Relaxed surfaces of Te2PbCl2Tl (P4mm)

Miller indices refer to the conventional cell with roughly a = 4.3 Å, c = 9.4 Å. A slab's termination, or an adsorbate's site, needn't be the most stable one. Unless it was free, the lattice is the bulk crystal's, which may come from another functional.

A (001) slab (4 Cl, 2 Pb, 4 Te and 2 Tl atoms), relaxed in r2SCAN+rVV10 with the first 4 atoms held:
12
Lattice="4.3461 0 0 0 4.3461 0 0 0 30.3242" pbc="T T F"
Cl 0 0 12.728
Tl 2.173 2.173 13.649
Te 2.173 0 16.676
Te 0 2.173 16.676
Te 2.173 0 7.193
Te 0 2.173 7.193
Pb 0 0 9.848
Cl 2.173 2.173 10.569
Pb 0 0 19.184
Cl 2.173 2.173 20.033
Cl 0 0 22.251
Tl 2.173 2.173 22.932

A (111) slab (10 Cl, 5 Pb, 10 Te and 5 Tl atoms), relaxed in r2SCAN+rVV10 with the first 8 atoms held:
30
Lattice="6.1464 0 0 3.0732 9.952 0 0 0 27.2734" pbc="T T F"
Tl 6.146 5.183 11.294
Pb 6.146 0.656 13.056
Cl 3.073 1.277 13.257
Te 4.61 7.587 13.691
Te 7.683 7.587 13.691
Cl 6.146 3.358 13.933
Tl 3.073 4.234 14.217
Pb 6.146 9.659 15.979
Pb 6.146 2.463 7.549
Cl 3.073 3.114 7.557
Te 4.616 9.504 7.761
Te 7.677 9.504 7.761
Cl 6.146 5.199 8.173
Tl 3.073 6.053 8.456
Pb 3.073 1.54 9.994
Cl 6.146 2.234 10.295
Te 4.6 8.491 10.751
Te 7.693 8.491 10.751
Cl 3.073 4.304 11.006
Cl 6.146 0.358 16.121
Te 4.615 6.6 16.668
Te 7.678 6.6 16.668
Cl 3.073 2.485 16.839
Tl 6.146 3.305 17.2
Pb 3.073 8.78 18.762
Cl 6.146 9.476 18.833
Te 4.622 5.819 19.576
Te 7.671 5.819 19.576
Cl 6.146 1.45 19.763
Tl 3.073 2.437 19.859

A (113) slab (10 Cl, 5 Pb, 10 Te and 5 Tl atoms), relaxed in r2SCAN+rVV10 with the first 12 atoms held:
30
Lattice="6.1464 0 0 3.0732 13.2136 0 0 0 26.6176" pbc="T T F"
Te 4.61 7.859 11.613
Te 7.683 7.859 11.613
Cl 3.073 1.814 12.161
Pb 3.073 10.849 12.38
Tl 6.146 2.474 12.803
Cl 6.146 11.316 12.835
Te 1.537 5.715 13.814
Te 4.61 5.715 13.814
Cl 3.073 12.884 14.362
Pb 6.146 8.705 14.582
Tl 3.073 0.33 15.005
Cl 3.073 9.172 15.037
Te 4.598 12.186 7.18
Te 7.694 12.186 7.18
Pb 6.146 1.697 8.281
Cl 3.073 2.279 8.557
Te 4.597 9.931 9.357
Te 7.696 9.931 9.357
Cl 6.146 3.901 10.033
Pb 6.146 12.935 10
Cl 6.146 0.269 10.632
Tl 3.073 4.479 10.644
Te 1.515 3.582 16.103
Te 4.631 3.582 16.103
Pb 3.073 6.397 16.64
Cl 6.146 10.797 16.676
Cl 6.146 7.19 17.069
Tl 3.073 11.289 17.124
Cl 3.073 8.653 18.695
Tl 6.146 9.113 19.176
